Relaxed structures from a DFT study of the reaction N-H* + Zr(NMe2)4 → N-Zr(NMe2)3* + HNMe2 (first ligand exchange) on Si(100)-(2×1), with one NH2 and one H on each dimer, and every NH2 on the same side of the row

They can include metastable forms, forms that only their symmetry keeps from distorting, and reference structures, such as a clean host or a free molecule. Many lattices were held, and may come from another functional. Learned potentials proposed many of the starting structures, and made any amorphous part.

A free molecule (8 C, 24 H, 4 N and 1 Zr atoms), relaxed in r2SCAN+rVV10:
37
pbc="F F F"
Zr 0.014 0.014 -0.028
C -1.813 0.205 -2.374
N -1.812 0.306 -0.928
C -3.137 0.502 -0.389
H -2.438 -0.63 -2.732
H -2.189 1.124 -2.85
H -0.796 0.035 -2.753
H -3.599 1.428 -0.769
H -3.097 0.568 0.701
H -3.815 -0.327 -0.653
C 2.216 -1.948 -1.292
N 0.899 -1.7 -0.756
C 0.049 -2.871 -0.819
H 2.176 -2.267 -2.347
H 2.828 -1.043 -1.242
H 2.741 -2.742 -0.736
H -0.954 -2.645 -0.431
H 0.451 -3.705 -0.22
H -0.076 -3.238 -1.851
C 0.998 2.907 -1.09
N 1.186 1.665 -0.381
C 2.436 1.622 0.35
H 0.042 2.901 -1.62
H 1.796 3.079 -1.831
H 1.002 3.774 -0.408
H 2.528 0.679 0.91
H 3.311 1.686 -0.317
H 2.518 2.44 1.084
C -0.508 0.99 2.806
N -0.306 -0.196 1.998
C -0.251 -1.395 2.802
H -0.517 1.89 2.18
H -1.467 0.956 3.349
H 0.288 1.118 3.559
H -0.084 -2.274 2.173
H 0.564 -1.355 3.544
H -1.187 -1.553 3.362

A slab (8 C, 52 H, 8 N, 56 Si and 1 Zr atoms), relaxed in r2SCAN+rVV10 with the first 32 atoms held:
125
Lattice="10.8715 0 0 0 10.8715 0 0 0 30" pbc="T T F"
H 0.806 0.806 6.005
H 6.239 0.804 6
H 1.912 1.912 6.005
H 7.35 1.914 6
H 3.524 3.524 6.005
H 8.957 3.522 6
H 4.63 4.63 6.005
H 10.068 4.632 6
H 0.804 6.239 6
H 6.242 6.242 6.005
H 7.348 7.348 6.005
H 1.914 7.35 6
H 3.522 8.957 6
H 8.959 8.959 6.005
H 4.632 10.068 6
H 10.066 10.066 6.005
Si 0 0 6.928
Si 5.436 0 6.928
Si 2.718 2.718 6.928
Si 8.154 2.718 6.928
Si 0 5.436 6.928
Si 5.436 5.436 6.928
Si 2.718 8.154 6.928
Si 8.154 8.154 6.928
Si 4.077 1.359 8.287
Si 9.513 1.359 8.287
Si 1.359 4.077 8.287
Si 6.795 4.077 8.287
Si 4.077 6.795 8.287
Si 9.513 6.795 8.287
Si 1.359 9.513 8.287
Si 6.795 9.513 8.287
Si 8.13 0.025 9.642
Si 5.46 2.696 9.64
Si 10.847 2.741 9.644
Si 8.174 5.413 9.643
Si 2.695 5.459 9.641
Si 0.024 8.129 9.639
Si 5.413 8.176 9.643
Si 2.74 10.848 9.642
Si 1.359 1.359 10.918
Si 4.082 4.079 10.913
Si 6.792 6.793 10.92
Si 9.511 9.509 10.91
Si 6.798 1.365 11.081
Si 9.51 4.078 11.083
Si 1.357 6.792 11.078
Si 4.076 9.512 11.081
Si 2.73 2.717 12.226
Si 5.438 5.43 12.241
Si 8.161 8.147 12.229
Si 0.003 10.858 12.227
Si 5.444 0 12.473
Si 8.155 2.721 12.489
Si 0.003 5.429 12.479
Si 2.724 8.141 12.475
Si 9.585 1.266 13.716
Si 4.021 1.44 13.716
Si 1.45 4.001 13.712
Si 6.72 4.153 13.741
Si 4.155 6.718 13.729
Si 9.447 6.871 13.722
Si 6.881 9.442 13.709
Si 1.286 9.57 13.712
Si 2.226 0.495 14.902
Si 0.516 2.191 14.909
Si 7.641 5.965 14.936
Si 10.356 8.674 14.932
Si 4.922 3.23 14.956
Si 3.215 4.952 14.986
Si 5.94 7.682 14.957
Si 8.624 10.398 14.982
H 2.617 0.123 16.293
H 5.314 2.838 16.345
H 8.021 5.616 16.34
H 10.773 8.251 16.306
N 8.023 0.071 16.506
H 9.916 2.981 16.527
N -0.001 2.628 16.555
N 2.848 5.48 16.604
N 5.617 8.217 16.588
H 2.417 6.394 16.68
H 5.064 9.064 16.666
H 0.583 3.372 16.961
H 8.556 0.705 17.096
H 7.496 10.28 17.063
H 2.368 4.833 17.232
H 5.233 7.52 17.217
H 2.821 1.989 17.713
H 7.821 3.579 17.676
H 1.954 9.292 17.901
H 9.404 4.23 18.149
H 3.679 3.423 18.274
H 10.357 8.937 18.301
C 8.556 3.628 18.499
C 2.896 2.698 18.55
H 2.708 10.721 18.629
C 1.885 10.008 18.737
N 1.615 3.342 18.799
N 0.606 10.678 18.759
N 8.975 2.314 18.944
H 7.042 1.441 18.995
Zr 0.122 1.795 19.008
C 10.412 9.739 19.052
H 9.436 10.236 19.05
H 8.081 4.201 19.313
H 3.284 2.146 19.431
H 2.415 5.149 19.573
C 7.9 1.654 19.655
H 2.055 9.436 19.666
C 1.743 4.323 19.863
H 10.549 9.267 20.039
H 8.238 0.711 20.091
H 0.768 4.763 20.1
H 7.523 2.279 20.481
H 2.143 3.885 20.794
N 0.166 1.72 21.085
H 1.435 0.06 21.302
H 9.753 3.374 21.291
C 0.927 0.81 21.913
C 10.352 2.695 21.906
H 1.694 1.336 22.507
H 0.182 3.309 22.496
H 0.282 0.28 22.634
H 9.671 2.209 22.626

A slab (8 C, 52 H, 8 N, 56 Si and 1 Zr atoms), relaxed in r2SCAN+rVV10 with the first 32 atoms held:
125
Lattice="10.8715 0 0 0 10.8715 0 0 0 30" pbc="T T F"
H 0.806 0.806 6.005
H 6.239 0.804 6
H 1.912 1.912 6.005
H 7.35 1.914 6
H 3.524 3.524 6.005
H 8.957 3.522 6
H 4.63 4.63 6.005
H 10.068 4.632 6
H 0.804 6.239 6
H 6.242 6.242 6.005
H 7.348 7.348 6.005
H 1.914 7.35 6
H 3.522 8.957 6
H 8.959 8.959 6.005
H 4.632 10.068 6
H 10.066 10.066 6.005
Si 0 0 6.928
Si 5.436 0 6.928
Si 2.718 2.718 6.928
Si 8.154 2.718 6.928
Si 0 5.436 6.928
Si 5.436 5.436 6.928
Si 2.718 8.154 6.928
Si 8.154 8.154 6.928
Si 4.077 1.359 8.287
Si 9.513 1.359 8.287
Si 1.359 4.077 8.287
Si 6.795 4.077 8.287
Si 4.077 6.795 8.287
Si 9.513 6.795 8.287
Si 1.359 9.513 8.287
Si 6.795 9.513 8.287
Si 8.133 0.025 9.644
Si 5.465 2.693 9.643
Si 10.846 2.739 9.645
Si 8.179 5.404 9.638
Si 2.696 5.458 9.64
Si 0.022 8.137 9.644
Si 5.413 8.177 9.639
Si 2.732 10.853 9.642
Si 1.347 1.354 10.928
Si 4.08 4.073 10.912
Si 6.797 6.787 10.902
Si 9.518 9.525 10.925
Si 6.809 1.366 11.088
Si 9.505 4.067 11.086
Si 1.356 6.791 11.075
Si 4.075 9.52 11.069
Si 2.725 2.709 12.223
Si 5.45 5.425 12.225
Si 8.164 8.135 12.209
Si 10.855 0.016 12.275
Si 5.444 0.001 12.465
Si 8.17 2.705 12.518
Si 0.001 5.421 12.469
Si 2.724 8.152 12.459
Si 4.02 1.436 13.715
Si 1.437 3.989 13.701
Si 6.721 4.15 13.739
Si 4.173 6.736 13.69
Si 9.447 6.862 13.707
Si 6.885 9.433 13.676
Si 1.286 9.564 13.713
Si 9.603 1.3 13.822
Si 2.225 0.488 14.899
Si 4.896 3.254 14.937
Si 3.198 4.985 14.909
Si 7.645 5.958 14.931
Si 5.954 7.678 14.935
Si 10.353 8.662 14.918
Si 8.608 10.362 14.979
Si 0.569 2.237 15.05
H 2.641 0.095 16.285
H 8.018 5.61 16.339
H 10.746 8.226 16.293
H 5.237 2.888 16.35
N 2.777 5.556 16.51
N 7.929 10.725 16.524
H 2.515 6.534 16.56
N 5.628 8.208 16.575
H 5.01 9.01 16.647
N 0.391 2.672 16.715
H 8.721 2.918 16.744
H 10.733 3.54 16.802
H 2.068 5.007 16.984
H 7.406 9.968 16.954
H 8.48 0.365 17.213
H 5.297 7.489 17.21
H 2.832 2.298 17.366
H 7.283 2.357 17.588
C 8.282 2.793 17.737
H 1.483 8.676 17.805
H 4.048 0.449 18.017
H 8.135 3.793 18.182
H 9.927 8.668 18.302
H 2.448 10.079 18.275
N 2.784 2.103 18.366
Zr 0.291 1.501 18.531
C 1.574 9.486 18.549
N 9.109 1.946 18.58
N 0.379 10.299 18.599
C 3.948 1.275 18.722
H 4.878 1.857 18.692
H 3.773 3.956 18.744
H 2.001 4.004 18.876
C 10.119 9.487 19.013
C 2.887 3.396 19.067
H 9.207 10.082 19.078
H 1.78 9.011 19.524
H 7.47 1.04 19.572
H 3.816 0.874 19.73
C 8.37 1.639 19.796
H 10.301 9.029 20
H 2.938 3.209 20.14
H 8.027 2.555 20.304
H 10.391 3.916 20.26
H 8.984 1.077 20.504
N 0.539 2.1 20.505
C 0.085 3.367 21.023
H 1.543 0.357 21.106
H 0.92 4.013 21.35
C 1.227 1.325 21.51
H 2.127 1.839 21.896
H 10.294 3.238 21.896
H 0.583 1.125 22.385

A slab (8 C, 52 H, 8 N, 56 Si and 1 Zr atoms), relaxed in r2SCAN+rVV10 with the first 32 atoms held:
125
Lattice="10.8715 0 0 0 10.8715 0 0 0 30" pbc="T T F"
H 0.806 0.806 6.005
H 6.239 0.804 6
H 1.912 1.912 6.005
H 7.35 1.914 6
H 3.524 3.524 6.005
H 8.957 3.522 6
H 4.63 4.63 6.005
H 10.068 4.632 6
H 0.804 6.239 6
H 6.242 6.242 6.005
H 7.348 7.348 6.005
H 1.914 7.35 6
H 3.522 8.957 6
H 8.959 8.959 6.005
H 4.632 10.068 6
H 10.066 10.066 6.005
Si 0 0 6.928
Si 5.436 0 6.928
Si 2.718 2.718 6.928
Si 8.154 2.718 6.928
Si 0 5.436 6.928
Si 5.436 5.436 6.928
Si 2.718 8.154 6.928
Si 8.154 8.154 6.928
Si 4.077 1.359 8.287
Si 9.513 1.359 8.287
Si 1.359 4.077 8.287
Si 6.795 4.077 8.287
Si 4.077 6.795 8.287
Si 9.513 6.795 8.287
Si 1.359 9.513 8.287
Si 6.795 9.513 8.287
Si 8.126 0.03 9.637
Si 5.453 2.702 9.649
Si 10.846 2.741 9.637
Si 8.173 5.413 9.646
Si 2.699 5.457 9.643
Si 0.026 8.126 9.642
Si 5.415 8.174 9.64
Si 2.744 10.846 9.641
Si 1.362 1.364 10.904
Si 4.074 4.085 10.936
Si 6.786 6.791 10.924
Si 9.51 9.516 10.898
Si 6.795 1.366 11.082
Si 9.51 4.071 11.08
Si 1.364 6.786 11.082
Si 4.082 9.506 11.077
Si 2.704 2.72 12.238
Si 8.154 8.163 12.214
Si 0.009 10.865 12.206
Si 5.433 5.441 12.267
Si 5.44 0 12.472
Si 8.156 2.717 12.494
Si 0.008 5.412 12.477
Si 2.74 8.132 12.475
Si 9.604 1.264 13.71
Si 3.989 1.423 13.704
Si 9.445 6.867 13.678
Si 6.884 9.452 13.715
Si 1.301 9.58 13.675
Si 1.411 3.97 13.759
Si 6.727 4.15 13.755
Si 4.146 6.716 13.777
Si 2.218 0.468 14.932
Si 4.919 3.203 14.936
Si 7.657 5.982 14.921
Si 10.401 8.635 14.886
Si 8.706 10.346 14.943
Si 0.484 2.157 15.007
Si 3.201 4.895 14.992
Si 5.959 7.689 14.972
H 2.724 10.845 16.234
H 5.269 2.812 16.338
H 8.077 5.702 16.324
H 10.819 8.23 16.263
H 9.884 3.131 16.531
N 10.712 2.543 16.631
N 5.748 8.218 16.62
N 8.418 10.83 16.615
H 7.974 0.877 16.732
N 2.721 5.117 16.655
H 5.073 8.956 16.793
H 2.093 5.881 16.874
H 7.847 10.154 17.121
H 0.519 3.097 17.156
H 5.664 7.513 17.341
H 7.291 3.883 17.36
H 3.437 5.053 17.367
H 2.947 1.291 17.739
H 2.356 9.647 17.849
H 8.968 4.168 17.876
H 9.424 8.726 17.851
C 8.03 3.674 18.154
N 1.087 0.414 18.33
H 6.097 1.923 18.343
N 8.201 2.265 18.385
H 0.747 9.209 18.448
C 2.172 1.348 18.525
Zr 9.888 0.912 18.594
H 1.814 2.383 18.565
C 1.556 9.937 18.558
H 7.965 8.4 18.806
C 9.018 8.737 18.867
C 6.98 1.745 18.985
H 7.664 4.209 19.052
H 7.051 0.667 19.16
H 9.56 7.965 19.44
H 2.694 1.163 19.48
N 9.14 10.04 19.479
H 1.983 9.81 19.572
H 6.76 2.222 19.958
N 10.321 1.84 20.409
H 8.811 3.301 20.506
H 0.993 0.464 20.834
C 8.641 9.983 20.84
H 7.585 9.661 20.867
C 9.572 2.845 21.134
H 8.705 0.09 21.319
C 0.457 1.291 21.3
H 10.234 3.642 21.512
H 9.207 9.261 21.451
H 1.19 2.055 21.606
H 9.072 2.416 22.022
H 10.867 0.909 22.227

A slab (8 C, 52 H, 8 N, 56 Si and 1 Zr atoms), relaxed in r2SCAN+rVV10 with the first 32 atoms held:
125
Lattice="10.8715 0 0 0 10.8715 0 0 0 30" pbc="T T F"
H 0.806 0.806 6.005
H 6.239 0.804 6
H 1.912 1.912 6.005
H 7.35 1.914 6
H 3.524 3.524 6.005
H 8.957 3.522 6
H 4.63 4.63 6.005
H 10.068 4.632 6
H 0.804 6.239 6
H 6.242 6.242 6.005
H 7.348 7.348 6.005
H 1.914 7.35 6
H 3.522 8.957 6
H 8.959 8.959 6.005
H 4.632 10.068 6
H 10.066 10.066 6.005
Si 0 0 6.928
Si 5.436 0 6.928
Si 2.718 2.718 6.928
Si 8.154 2.718 6.928
Si 0 5.436 6.928
Si 5.436 5.436 6.928
Si 2.718 8.154 6.928
Si 8.154 8.154 6.928
Si 4.077 1.359 8.287
Si 9.513 1.359 8.287
Si 1.359 4.077 8.287
Si 6.795 4.077 8.287
Si 4.077 6.795 8.287
Si 9.513 6.795 8.287
Si 1.359 9.513 8.287
Si 6.795 9.513 8.287
Si 8.129 0.023 9.642
Si 5.457 2.695 9.641
Si 10.848 2.743 9.643
Si 8.177 5.413 9.64
Si 2.696 5.458 9.644
Si 0.022 8.13 9.641
Si 5.411 8.178 9.644
Si 2.743 10.85 9.64
Si 1.367 1.364 10.912
Si 4.076 4.073 10.92
Si 6.793 6.791 10.914
Si 9.51 9.51 10.915
Si 6.791 1.359 11.079
Si 9.511 4.08 11.081
Si 1.36 6.796 11.079
Si 4.074 9.515 11.083
Si 2.723 2.714 12.244
Si 5.446 5.424 12.232
Si 8.157 8.141 12.231
Si 0.017 10.864 12.216
Si 5.434 0.001 12.484
Si 8.155 2.712 12.473
Si 0.008 5.433 12.479
Si 2.719 8.151 12.481
Si 9.616 1.291 13.688
Si 3.999 1.427 13.741
Si 1.444 4.008 13.729
Si 6.733 4.146 13.728
Si 4.166 6.721 13.709
Si 9.443 6.864 13.721
Si 6.864 9.423 13.714
Si 1.287 9.59 13.723
Si 4.927 3.232 14.94
Si 7.645 5.95 14.932
Si 10.354 8.673 14.928
Si 8.646 10.397 14.903
Si 2.195 0.51 14.953
Si 0.501 2.239 14.974
Si 3.236 4.959 14.966
Si 5.918 7.663 14.975
H 5.301 2.865 16.345
H 8.028 5.568 16.329
H 10.763 8.266 16.298
H 2.564 0.128 16.351
H 7.027 0.1 16.48
N 8.044 0.171 16.473
H 8.266 1.165 16.515
N 5.349 8.14 16.528
N 0.139 2.773 16.582
N 2.945 5.491 16.603
H 10.704 3.733 16.678
H 2.379 6.327 16.708
H 4.8 7.452 17.032
H 10.481 2.181 17.228
H 5.933 8.684 17.169
H 2.618 4.789 17.258
H 5.701 0.87 17.826
H 7.363 2.468 17.86
H 4.523 10.427 17.918
H 8.674 3.638 18.033
H 10.036 7.107 17.967
H 0.986 8.873 18.016
C 5.343 0.052 18.464
C 8.168 2.793 18.532
H 8.473 7.509 18.685
N 9.861 9.088 18.7
C 9.552 7.677 18.777
C 0.407 9.35 18.823
N 6.407 9.996 18.805
H 0.61 10.426 18.766
N 9.081 1.712 18.851
Zr 8.449 10.556 18.941
H 5.099 8.397 19.296
H 4.899 0.522 19.359
H 10.703 2.975 19.383
H 7.681 3.21 19.432
H 9.886 7.234 19.731
C 5.91 9 19.738
C 10.074 2.174 19.808
H 0.814 8.979 19.779
H 6.706 8.313 20.042
H 10.738 1.359 20.107
H 9.61 2.575 20.723
H 5.503 9.458 20.655
H 7.075 1.125 21.004
N 8.514 10.457 21.012
H 9.914 8.951 21.395
C 7.635 0.497 21.712
C 9.249 9.63 21.933
H 6.893 10.838 22.332
H 8.187 1.177 22.383
H 8.579 9.017 22.563
H 9.867 10.229 22.626

A slab (8 C, 52 H, 8 N, 56 Si and 1 Zr atoms), relaxed in r2SCAN+rVV10 with the first 32 atoms held:
125
Lattice="10.8715 0 0 0 10.8715 0 0 0 30" pbc="T T F"
H 0.806 0.806 6.005
H 6.239 0.804 6
H 1.912 1.912 6.005
H 7.35 1.914 6
H 3.524 3.524 6.005
H 8.957 3.522 6
H 4.63 4.63 6.005
H 10.068 4.632 6
H 0.804 6.239 6
H 6.242 6.242 6.005
H 7.348 7.348 6.005
H 1.914 7.35 6
H 3.522 8.957 6
H 8.959 8.959 6.005
H 4.632 10.068 6
H 10.066 10.066 6.005
Si 0 0 6.928
Si 5.436 0 6.928
Si 2.718 2.718 6.928
Si 8.154 2.718 6.928
Si 0 5.436 6.928
Si 5.436 5.436 6.928
Si 2.718 8.154 6.928
Si 8.154 8.154 6.928
Si 4.077 1.359 8.287
Si 9.513 1.359 8.287
Si 1.359 4.077 8.287
Si 6.795 4.077 8.287
Si 4.077 6.795 8.287
Si 9.513 6.795 8.287
Si 1.359 9.513 8.287
Si 6.795 9.513 8.287
Si 8.127 0.03 9.638
Si 5.453 2.702 9.649
Si 10.846 2.741 9.638
Si 8.173 5.413 9.646
Si 2.699 5.457 9.643
Si 0.026 8.126 9.641
Si 5.415 8.173 9.64
Si 2.744 10.846 9.641
Si 1.362 1.365 10.906
Si 4.075 4.085 10.935
Si 6.787 6.791 10.924
Si 9.511 9.516 10.898
Si 6.795 1.366 11.083
Si 9.51 4.07 11.08
Si 1.364 6.786 11.082
Si 4.083 9.506 11.077
Si 2.706 2.72 12.239
Si 8.156 8.163 12.214
Si 0.009 10.865 12.208
Si 5.435 5.44 12.266
Si 5.44 0.001 12.473
Si 8.157 2.716 12.495
Si 0.008 5.412 12.476
Si 2.739 8.133 12.475
Si 9.604 1.264 13.712
Si 3.992 1.425 13.707
Si 9.447 6.867 13.68
Si 6.885 9.451 13.714
Si 1.302 9.581 13.677
Si 1.41 3.97 13.758
Si 6.728 4.152 13.756
Si 4.148 6.715 13.773
Si 2.219 0.471 14.932
Si 4.918 3.209 14.939
Si 7.66 5.982 14.922
Si 10.401 8.635 14.889
Si 8.706 10.346 14.946
Si 0.483 2.158 15.008
Si 3.197 4.899 14.99
Si 5.961 7.687 14.97
H 2.716 10.852 16.239
H 5.27 2.819 16.339
H 8.08 5.699 16.324
H 10.819 8.23 16.266
H 9.886 3.127 16.537
N 10.715 2.541 16.633
N 2.695 5.138 16.643
N 5.748 8.22 16.617
N 8.415 10.823 16.619
H 7.97 0.87 16.737
H 2.03 5.881 16.828
H 5.081 8.965 16.786
H 7.841 10.146 17.12
H 0.522 3.092 17.16
H 5.654 7.517 17.339
H 7.314 3.888 17.368
H 3.404 5.135 17.365
H 2.908 1.315 17.751
H 2.333 9.632 17.834
H 8.99 4.159 17.898
H 9.429 8.71 17.875
C 8.045 3.674 18.168
N 1.068 0.396 18.346
H 6.095 1.946 18.341
N 8.202 2.264 18.4
C 2.144 1.339 18.549
H 0.735 9.191 18.458
Zr 9.873 0.894 18.613
H 1.769 2.366 18.624
C 1.545 9.919 18.558
H 7.955 8.378 18.804
C 9.005 8.722 18.884
C 6.97 1.755 18.989
H 7.676 4.212 19.063
H 7.027 0.675 19.158
H 2.681 1.138 19.492
H 9.54 7.954 19.47
N 9.109 10.027 19.493
H 1.989 9.788 19.564
H 6.749 2.23 19.962
N 10.311 1.811 20.433
H 8.846 3.315 20.513
H 7.519 9.662 20.845
C 8.577 9.98 20.842
H 0.943 0.392 20.863
C 9.592 2.842 21.148
H 8.634 0.089 21.317
C 0.426 1.232 21.329
H 10.277 3.624 21.519
H 9.125 9.259 21.471
H 1.179 1.975 21.641
H 9.076 2.437 22.038
H 10.821 0.861 22.252

A slab (8 C, 52 H, 8 N, 56 Si and 1 Zr atoms), relaxed in r2SCAN+rVV10 with the first 32 atoms held:
125
Lattice="10.8715 0 0 0 10.8715 0 0 0 30" pbc="T T F"
H 0.806 0.806 6.006
H 6.239 0.804 6
H 1.912 1.912 6.006
H 7.35 1.914 6
H 3.524 3.524 6.006
H 8.957 3.522 6
H 4.63 4.63 6.006
H 10.068 4.632 6
H 0.804 6.239 6
H 6.242 6.242 6.006
H 7.348 7.348 6.006
H 1.914 7.35 6
H 3.522 8.957 6
H 8.959 8.959 6.006
H 4.632 10.068 6
H 10.066 10.066 6.006
Si 0 0 6.928
Si 5.436 0 6.928
Si 2.718 2.718 6.928
Si 8.154 2.718 6.928
Si 0 5.436 6.928
Si 5.436 5.436 6.928
Si 2.718 8.154 6.928
Si 8.154 8.154 6.928
Si 4.077 1.359 8.287
Si 9.513 1.359 8.287
Si 1.359 4.077 8.287
Si 6.795 4.077 8.287
Si 4.077 6.795 8.287
Si 9.513 6.795 8.287
Si 1.359 9.513 8.287
Si 6.795 9.513 8.287
Si 8.13 0.021 9.64
Si 5.453 2.696 9.645
Si 10.852 2.743 9.642
Si 8.18 5.415 9.642
Si 2.693 5.458 9.643
Si 0.024 8.125 9.643
Si 5.413 8.18 9.642
Si 2.742 10.851 9.643
Si 1.366 1.366 10.919
Si 4.066 4.075 10.923
Si 6.799 6.8 10.912
Si 9.51 9.507 10.912
Si 6.793 1.356 11.077
Si 9.523 4.083 11.08
Si 1.36 6.79 11.088
Si 4.075 9.512 11.081
Si 5.437 5.439 12.216
Si 8.159 8.15 12.239
Si 0.01 10.862 12.214
Si 2.71 2.722 12.26
Si 8.165 2.713 12.459
Si 0.014 5.426 12.501
Si 2.725 8.144 12.483
Si 5.438 10.865 12.48
Si 9.611 1.288 13.69
Si 4.009 1.43 13.73
Si 6.727 4.147 13.683
Si 4.173 6.72 13.721
Si 9.447 6.867 13.73
Si 6.881 9.444 13.728
Si 1.286 9.584 13.713
Si 1.454 4.013 13.783
Si 2.211 0.497 14.94
Si 4.957 3.226 14.924
Si 7.641 5.929 14.911
Si 10.362 8.675 14.939
Si 8.671 10.404 14.949
Si 0.495 2.214 14.98
Si 3.261 4.966 15.01
Si 5.959 7.662 14.968
H 2.61 0.066 16.316
H 5.438 2.819 16.279
H 8.01 5.508 16.295
H 10.759 8.318 16.337
N 8.369 0.086 16.577
N 10.805 2.618 16.623
H 10.233 3.467 16.611
N 2.979 5.532 16.619
N 5.659 8.137 16.615
H 7.748 0.882 16.672
H 2.577 6.459 16.7
H 5.206 9.03 16.762
H 10.183 1.871 16.953
H 5.231 7.439 17.214
H 2.563 4.908 17.324
H 8.094 10.25 17.25
H 2.716 2.16 17.495
H 9.62 6.462 17.594
H 4.061 3.247 17.867
H 10.653 10.424 18.015
H 1.242 0.531 18.211
H 0.369 6.102 18.209
C 3.199 2.721 18.304
H 7.703 4.939 18.37
C 10.173 6.064 18.459
C 0.366 0.142 18.744
N 9.776 4.71 18.784
N 2.272 3.655 18.909
H 3.608 1.991 19.026
Zr 0.24 3.189 19.223
C 8.384 4.622 19.175
N 10.465 1.216 19.324
H 9.998 6.761 19.297
H 8.124 3.589 19.437
H 3.75 5.101 19.362
H 8.62 0.182 19.489
H 0.736 10.311 19.511
C 2.963 4.51 19.861
C 9.356 0.726 20.106
H 8.163 5.25 20.055
H 2.266 5.21 20.333
H 8.837 1.554 20.599
H 3.45 3.933 20.666
H 9.689 0.03 20.895
N 0.152 3.516 21.267
H 10.268 5.473 21.268
H 0.94 1.607 21.666
C 10.658 4.726 21.964
C 0.659 2.524 22.193
H 0.648 5.172 22.492
H 1.546 2.887 22.738
H 9.885 4.54 22.73
H 10.778 2.254 22.954

A slab (6 C, 45 H, 7 N, 56 Si and 1 Zr atoms), relaxed in r2SCAN+rVV10 with the first 32 atoms held:
115
Lattice="10.8715 0 0 0 10.8715 0 0 0 30" pbc="T T F"
H 0.806 0.806 6.005
H 6.239 0.804 6
H 1.912 1.912 6.005
H 7.35 1.914 6
H 3.524 3.524 6.005
H 8.957 3.522 6
H 4.63 4.63 6.005
H 10.068 4.632 6
H 0.804 6.239 6
H 6.242 6.242 6.005
H 7.348 7.348 6.005
H 1.914 7.35 6
H 3.522 8.957 6
H 8.959 8.959 6.005
H 4.632 10.068 6
H 10.066 10.066 6.005
Si 0 0 6.928
Si 5.436 0 6.928
Si 2.718 2.718 6.928
Si 8.154 2.718 6.928
Si 0 5.436 6.928
Si 5.436 5.436 6.928
Si 2.718 8.154 6.928
Si 8.154 8.154 6.928
Si 4.077 1.359 8.287
Si 9.513 1.359 8.287
Si 1.359 4.077 8.287
Si 6.795 4.077 8.287
Si 4.077 6.795 8.287
Si 9.513 6.795 8.287
Si 1.359 9.513 8.287
Si 6.795 9.513 8.287
Si 8.13 0.024 9.64
Si 5.45 2.701 9.644
Si 10.848 2.744 9.643
Si 8.177 5.415 9.642
Si 2.695 5.458 9.646
Si 0.027 8.122 9.638
Si 5.413 8.176 9.643
Si 2.744 10.85 9.64
Si 1.369 1.366 10.91
Si 4.069 4.078 10.933
Si 6.792 6.792 10.92
Si 9.513 9.503 10.9
Si 6.791 1.365 11.073
Si 9.516 4.087 11.083
Si 1.358 6.789 11.086
Si 4.074 9.509 11.081
Si 5.439 5.434 12.246
Si 8.161 8.15 12.227
Si 0.021 10.848 12.196
Si 2.705 2.724 12.256
Si 5.436 0.002 12.469
Si 8.153 2.723 12.466
Si 0.009 5.431 12.5
Si 2.723 8.141 12.484
Si 9.619 1.284 13.645
Si 4.001 1.424 13.721
Si 6.733 4.153 13.736
Si 4.164 6.726 13.742
Si 9.442 6.88 13.73
Si 6.878 9.447 13.705
Si 1.293 9.586 13.714
Si 1.424 3.996 13.775
Si 2.195 0.516 14.927
Si 4.934 3.214 14.934
Si 10.367 8.684 14.941
Si 8.675 10.415 14.897
Si 0.442 2.205 14.993
Si 3.243 4.94 14.987
Si 7.649 5.955 14.95
Si 5.96 7.683 14.972
H 2.595 0.117 16.316
H 5.312 2.825 16.334
H 10.772 8.284 16.32
H 7.544 0.958 16.386
H 8.027 5.589 16.351
N 8.222 0.203 16.504
N 10.704 2.523 16.565
N 3.002 5.423 16.646
N 5.672 8.231 16.609
H 5.06 9.036 16.69
H 2.406 6.226 16.814
H 0.079 3.447 16.914
H 7.734 10.362 17.048
H 2.789 4.7 17.323
H 5.343 7.518 17.252
Zr 9.815 1.388 18.142
H 6.858 3.731 18.244
H 9.916 8.245 18.28
H 1.341 9.174 18.254
H 1.853 2.357 18.368
N 10.432 10.294 18.48
H 1.576 0.025 18.574
H 8.571 4.057 18.566
H 8.554 9.325 18.592
H 6.008 1.365 18.662
C 9.611 9.156 18.823
C 0.944 10.038 18.817
N 8.007 2.056 18.869
C 7.706 3.473 18.899
H 7.16 0.19 19.339
C 6.894 1.253 19.315
C 1.516 2.672 19.363
N 0.106 2.411 19.543
H 1.743 3.751 19.469
H 7.451 3.811 19.917
H 9.671 8.923 19.9
H 1.076 9.82 19.891
H 2.14 2.149 20.108
H 6.575 1.527 20.334
C 10.545 2.872 20.847
H 9.48 2.676 20.989
H 10.717 3.955 20.974
H 0.222 2.366 21.66
